Relaxed structures: Fm-3m LiF(100) on I4/mcm Ba3TiS5(001)

9 cells of LiF(100) on 1 of Ba3TiS5(001), with [01-1] along [100]; the film is strained by +0.2% and +0.2% in the plane and +0.1% along its normal. The learned potential PET-MAD placed the film on the substrate, for up to three pairs of terminations. DFT then relaxed up to 6 Å on each side of the interface, with the rest of the substrate held and the rest of the film rigid, and the same atoms of each slab alone.

The interface (18 Ba, 81 F, 81 Li, 30 S and 6 Ti atoms), relaxed in r2SCAN+rVV10:
216
Lattice="8.4275 0 0 0 8.4275 0 0 0 53.76" pbc="T T F"
S 3.976 4.101 7.256
Ba 3.47 6.873 7.532
Ba 1.348 3.05 7.644
S 2.66 0.915 9.396
S 1.265 5.568 9.437
S 7.304 2.8 9.583
S 5.559 7.115 9.647
Ti 0.041 4.239 10.824
Ba 4.325 4.189 10.847
Ti 4.16 8.4 10.83
Ba 8.389 0.002 11.136
S 5.363 1.309 12.189
S 1.359 3.022 12.19
S 7.19 5.414 12.259
S 2.994 7.146 12.27
S 0 0 14.324
Ba 2.854 1.36 14.324
Ba 7.067 2.854 14.324
S 4.214 4.214 14.324
Ba 1.36 5.574 14.324
Ba 5.574 7.067 14.324
S 5.47 1.257 16.432
S 1.257 2.957 16.432
S 7.171 5.47 16.432
S 2.957 7.171 16.432
Ba 0 0 17.791
Ti 4.214 0 17.791
Ti 0 4.214 17.791
Ba 4.214 4.214 17.791
S 2.957 1.257 19.151
S 7.171 2.957 19.151
S 1.257 5.47 19.151
S 5.47 7.171 19.151
S 0 0 21.258
Ba 5.574 1.36 21.258
Ba 1.36 2.854 21.258
S 4.214 4.214 21.258
Ba 7.067 5.574 21.258
Ba 2.854 7.067 21.258
S 3.032 1.324 23.341
S 7.172 3.016 23.312
S 5.376 7.126 23.347
S 1.365 5.367 23.425
Ba 8.382 0.015 24.456
Ti 4.204 0.02 24.742
Ba 4.363 4.215 24.665
Ti 0.001 4.181 24.776
S 5.613 1.242 25.96
S 7.292 5.655 25.989
S 2.649 7.53 26.128
S 1.116 2.796 26.203
Ba 1.363 5.423 27.847
Ba 3.346 1.548 27.937
S 4.085 4.363 27.93
Li 6.562 3.865 30.335
Li 3.904 3.956 30.292
F 8.123 5.281 30.4
Li 3.916 6.6 30.446
F 2.442 8.113 30.428
F 2.407 2.408 30.518
F 5.229 8.08 30.542
Li 0.973 1.06 30.642
Li 6.646 1.052 30.569
F 5.207 2.381 30.555
F 8.044 2.463 30.56
F 2.356 5.32 30.581
Li 6.646 6.663 30.554
F 8.068 8.072 30.569
Li 1.014 3.807 30.712
F 5.313 5.291 30.696
Li 3.881 1.006 30.829
Li 1.03 6.739 30.76
Li 5.256 2.504 32.549
F 1.041 1.047 32.576
F 3.831 1.04 32.634
F 6.644 1.046 32.573
Li 2.452 2.48 32.594
Li 8.015 2.463 32.567
F 1.027 3.862 32.587
F 3.831 3.853 32.583
F 6.668 3.857 32.595
Li 5.251 5.245 32.564
Li 2.48 5.262 32.565
Li 8.026 5.25 32.586
F 1.032 6.684 32.607
F 3.832 6.69 32.578
F 6.684 6.677 32.582
Li 5.266 8.036 32.585
Li 2.447 8.062 32.635
Li 8.032 8.086 32.596
Li 1.032 1.057 34.586
Li 3.853 1.057 34.595
Li 6.648 1.056 34.58
F 2.437 2.458 34.581
F 5.252 2.458 34.58
F 8.06 2.452 34.577
Li 1.035 3.862 34.583
Li 3.848 3.863 34.574
Li 6.653 3.858 34.583
F 2.443 5.266 34.576
F 5.252 5.268 34.576
F 8.062 5.266 34.583
Li 1.034 6.665 34.59
Li 3.85 6.665 34.584
Li 6.657 6.667 34.586
F 2.439 8.074 34.591
F 5.256 8.07 34.58
F 8.059 8.08 34.581
F 1.04 1.052 36.571
F 3.849 1.052 36.571
F 6.658 1.052 36.571
Li 2.444 2.456 36.571
Li 5.253 2.456 36.571
Li 8.062 2.456 36.571
F 1.04 3.861 36.571
F 3.849 3.861 36.571
F 6.658 3.861 36.571
Li 2.444 5.265 36.571
Li 5.253 5.265 36.571
Li 8.062 5.265 36.571
F 1.04 6.67 36.571
F 3.849 6.67 36.571
F 6.658 6.67 36.571
Li 2.444 8.075 36.571
Li 5.253 8.075 36.571
Li 8.062 8.075 36.571
Li 1.04 1.052 38.556
Li 3.849 1.052 38.556
Li 6.658 1.052 38.556
F 2.444 2.456 38.556
F 5.253 2.456 38.556
F 8.062 2.456 38.556
Li 1.04 3.861 38.556
Li 3.849 3.861 38.556
Li 6.658 3.861 38.556
F 2.444 5.265 38.556
F 5.253 5.265 38.556
F 8.062 5.265 38.556
Li 1.04 6.67 38.556
Li 3.849 6.67 38.556
Li 6.658 6.67 38.556
F 2.444 8.075 38.556
F 5.253 8.075 38.556
F 8.062 8.075 38.556
F 1.04 1.052 40.542
F 3.849 1.052 40.542
F 6.658 1.052 40.542
Li 2.444 2.456 40.542
Li 5.253 2.456 40.542
Li 8.062 2.456 40.542
F 1.04 3.861 40.542
F 3.849 3.861 40.542
F 6.658 3.861 40.542
Li 2.444 5.265 40.542
Li 5.253 5.265 40.542
Li 8.062 5.265 40.542
F 1.04 6.67 40.542
F 3.849 6.67 40.542
F 6.658 6.67 40.542
Li 2.444 8.075 40.542
Li 5.253 8.075 40.542
Li 8.062 8.075 40.542
Li 1.04 1.052 42.528
Li 3.849 1.052 42.528
Li 6.658 1.052 42.528
F 2.444 2.456 42.528
F 5.253 2.456 42.528
F 8.062 2.456 42.528
Li 1.04 3.861 42.528
Li 3.849 3.861 42.528
Li 6.658 3.861 42.528
F 2.444 5.265 42.528
F 5.253 5.265 42.528
F 8.062 5.265 42.528
Li 1.04 6.67 42.528
Li 3.849 6.67 42.528
Li 6.658 6.67 42.528
F 2.444 8.075 42.528
F 5.253 8.075 42.528
F 8.062 8.075 42.528
F 1.042 1.051 44.515
F 3.851 1.051 44.515
F 6.66 1.051 44.515
Li 2.448 2.458 44.526
Li 5.258 2.458 44.526
Li 8.067 2.458 44.526
F 1.042 3.86 44.515
F 3.851 3.86 44.515
F 6.66 3.86 44.515
Li 2.448 5.267 44.526
Li 5.258 5.267 44.526
Li 8.067 5.267 44.526
F 1.042 6.67 44.515
F 3.851 6.67 44.515
F 6.66 6.67 44.515
Li 2.448 8.076 44.526
Li 5.258 8.076 44.526
Li 8.067 8.076 44.526
Li 1.041 1.05 46.457
Li 3.85 1.05 46.457
Li 6.659 1.05 46.457
F 2.449 2.456 46.539
F 5.258 2.456 46.539
F 8.067 2.456 46.539
Li 1.041 3.859 46.457
Li 3.85 3.859 46.457
Li 6.659 3.859 46.457
F 2.449 5.265 46.539
F 5.258 5.265 46.539
F 8.067 5.265 46.539
Li 1.041 6.668 46.457
Li 3.85 6.668 46.457
Li 6.659 6.668 46.457
F 2.449 8.074 46.539
F 5.258 8.074 46.539
F 8.067 8.074 46.539

The strained slab of Fm-3m LiF(100) alone (81 F and 81 Li atoms), relaxed in r2SCAN+rVV10:
162
Lattice="8.4275 0 0 0 8.4275 0 0 0 30.24" pbc="T T F"
Li 1.05 1.052 7.21
Li 3.861 1.052 7.21
Li 6.668 1.051 7.211
F 2.456 2.458 7.151
F 5.265 2.457 7.152
F 8.075 2.458 7.151
Li 1.051 3.861 7.211
Li 3.859 3.861 7.21
Li 6.669 3.86 7.21
F 2.457 5.267 7.151
F 5.266 5.266 7.152
F 8.075 5.267 7.151
Li 1.052 6.67 7.209
Li 3.861 6.671 7.211
Li 6.668 6.671 7.211
F 2.457 8.076 7.151
F 5.266 8.075 7.151
F 8.075 8.076 7.151
Li 5.264 2.458 9.15
Li 8.072 2.458 9.149
Li 2.454 5.268 9.15
Li 5.263 5.266 9.148
Li 8.073 5.268 9.148
Li 2.455 8.076 9.149
Li 8.073 8.076 9.149
F 1.052 1.054 9.162
F 3.861 1.053 9.162
F 6.67 1.053 9.162
Li 2.455 2.457 9.15
F 1.052 3.863 9.162
F 3.861 3.862 9.162
F 6.67 3.862 9.162
F 1.052 6.672 9.161
F 3.861 6.672 9.162
F 6.67 6.671 9.162
Li 5.263 8.076 9.155
Li 1.049 1.054 11.146
Li 3.857 1.054 11.148
Li 6.668 1.055 11.148
F 2.456 2.459 11.147
F 5.265 2.459 11.147
F 8.074 2.459 11.148
Li 1.049 3.863 11.148
Li 3.858 3.863 11.148
Li 6.668 3.863 11.147
F 2.455 5.268 11.147
F 5.264 5.268 11.147
F 8.074 5.268 11.148
Li 1.048 6.673 11.148
Li 3.857 6.671 11.147
Li 6.668 6.671 11.147
F 2.455 8.077 11.147
F 5.265 8.077 11.147
F 8.074 8.077 11.147
F 1.05 1.055 13.136
F 3.859 1.055 13.136
F 6.668 1.055 13.136
Li 2.454 2.46 13.136
Li 5.263 2.46 13.136
Li 8.072 2.46 13.136
F 1.05 3.864 13.136
F 3.859 3.864 13.136
F 6.668 3.864 13.136
Li 2.454 5.269 13.136
Li 5.263 5.269 13.136
Li 8.072 5.269 13.136
F 1.05 6.673 13.136
F 3.859 6.673 13.136
F 6.668 6.673 13.136
Li 2.454 8.078 13.136
Li 5.263 8.078 13.136
Li 8.072 8.078 13.136
Li 1.05 1.055 15.122
Li 3.859 1.055 15.122
Li 6.668 1.055 15.122
F 2.454 2.46 15.122
F 5.263 2.46 15.122
F 8.072 2.46 15.122
Li 1.05 3.864 15.122
Li 3.859 3.864 15.122
Li 6.668 3.864 15.122
F 2.454 5.269 15.122
F 5.263 5.269 15.122
F 8.072 5.269 15.122
Li 1.05 6.673 15.122
Li 3.859 6.673 15.122
Li 6.668 6.673 15.122
F 2.454 8.078 15.122
F 5.263 8.078 15.122
F 8.072 8.078 15.122
F 1.05 1.055 17.107
F 3.859 1.055 17.107
F 6.668 1.055 17.107
Li 2.454 2.46 17.107
Li 5.263 2.46 17.107
Li 8.072 2.46 17.107
F 1.05 3.864 17.107
F 3.859 3.864 17.107
F 6.668 3.864 17.107
Li 2.454 5.269 17.107
Li 5.263 5.269 17.107
Li 8.072 5.269 17.107
F 1.05 6.673 17.107
F 3.859 6.673 17.107
F 6.668 6.673 17.107
Li 2.454 8.078 17.107
Li 5.263 8.078 17.107
Li 8.072 8.078 17.107
Li 1.05 1.055 19.093
Li 3.859 1.055 19.093
Li 6.668 1.055 19.093
F 2.454 2.46 19.093
F 5.263 2.46 19.093
F 8.072 2.46 19.093
Li 1.05 3.864 19.093
Li 3.859 3.864 19.093
Li 6.668 3.864 19.093
F 2.454 5.269 19.093
F 5.263 5.269 19.093
F 8.072 5.269 19.093
Li 1.05 6.673 19.093
Li 3.859 6.673 19.093
Li 6.668 6.673 19.093
F 2.454 8.078 19.093
F 5.263 8.078 19.093
F 8.072 8.078 19.093
F 1.052 1.055 21.08
F 3.861 1.055 21.08
F 6.671 1.055 21.08
Li 2.458 2.461 21.091
Li 5.268 2.461 21.091
Li 8.077 2.461 21.091
F 1.052 3.864 21.08
F 3.861 3.864 21.08
F 6.671 3.864 21.08
Li 2.458 5.271 21.091
Li 5.268 5.271 21.091
Li 8.077 5.271 21.091
F 1.052 6.673 21.08
F 3.861 6.673 21.08
F 6.671 6.673 21.08
Li 2.458 8.08 21.091
Li 5.268 8.08 21.091
Li 8.077 8.08 21.091
Li 1.051 1.053 23.022
Li 3.86 1.053 23.022
Li 6.669 1.053 23.022
Li 1.051 3.862 23.022
Li 3.86 3.862 23.022
Li 6.669 3.862 23.022
Li 1.051 6.671 23.022
Li 3.86 6.671 23.022
Li 6.669 6.671 23.022
F 2.459 2.459 23.105
F 5.268 2.459 23.105
F 8.077 2.459 23.105
F 2.459 5.268 23.105
F 5.268 5.268 23.105
F 8.077 5.268 23.105
F 2.459 8.078 23.105
F 5.268 8.078 23.105
F 8.077 8.078 23.105
